Relaxed crystal structures

DyPt2Ge2 (I4/mmm), relaxed in r2SCAN+rVV10:
{"group": "I4/mmm", "cell": {"a": 4.292, "c": 9.861}, "sites": [["Dy", "2a", 0, 0, 0], ["Pt", "4d", 0, 0.5, 0.25], ["Ge", "4e", 0, 0, 0.3781]]}

DyPt2Si2 (I4/mmm), relaxed in r2SCAN+rVV10:
{"group": "I4/mmm", "cell": {"a": 4.141, "c": 9.825}, "sites": [["Dy", "2a", 0, 0, 0], ["Pt", "4d", 0, 0.5, 0.25], ["Si", "4e", 0, 0, 0.3826]]}

PrRu2Ge2 (I4/mmm), relaxed in r2SCAN+rVV10:
{"group": "I4/mmm", "cell": {"a": 4.271, "c": 10.019}, "sites": [["Pr", "2a", 0, 0, 0], ["Ru", "4d", 0, 0.5, 0.25], ["Ge", "4e", 0, 0, 0.3656]]}

CeRu2Si2 (I4/mmm), relaxed in r2SCAN+rVV10:
{"group": "I4/mmm", "cell": {"a": 4.189, "c": 9.672}, "sites": [["Ce", "2a", 0, 0, 0], ["Ru", "4d", 0, 0.5, 0.25], ["Si", "4e", 0, 0, 0.3653]]}

CeRu2Si2 (I4/mmm), relaxed in PBEsol:
{"group": "I4/mmm", "cell": {"a": 4.154, "c": 9.599}, "sites": [["Ce", "2a", 0, 0, 0], ["Ru", "4d", 0, 0.5, 0.25], ["Si", "4e", 0, 0, 0.3686]]}

HoCu2Ge2 (I4/mmm), relaxed in r2SCAN+rVV10:
{"group": "I4/mmm", "cell": {"a": 3.99, "c": 10.219}, "sites": [["Ho", "2a", 0, 0, 0], ["Cu", "4d", 0, 0.5, 0.25], ["Ge", "4e", 0, 0, 0.3813]]}

LaRu2Ge2 (I4/mmm), relaxed in r2SCAN+rVV10:
{"group": "I4/mmm", "cell": {"a": 4.295, "c": 10.08}, "sites": [["La", "2a", 0, 0, 0], ["Ru", "4d", 0, 0.5, 0.25], ["Ge", "4e", 0, 0, 0.3635]]}

CeRu2Ge2 (I4/mmm), relaxed in r2SCAN+rVV10:
{"group": "I4/mmm", "cell": {"a": 4.267, "c": 9.902}, "sites": [["Ce", "2a", 0, 0, 0], ["Ru", "4d", 0, 0.5, 0.25], ["Ge", "4e", 0, 0, 0.3671]]}

YPt2Si2 (I4/mmm), relaxed in r2SCAN+rVV10:
{"group": "I4/mmm", "cell": {"a": 4.151, "c": 9.834}, "sites": [["Y", "2a", 0, 0, 0], ["Pt", "4d", 0, 0.5, 0.25], ["Si", "4e", 0, 0, 0.382]]}
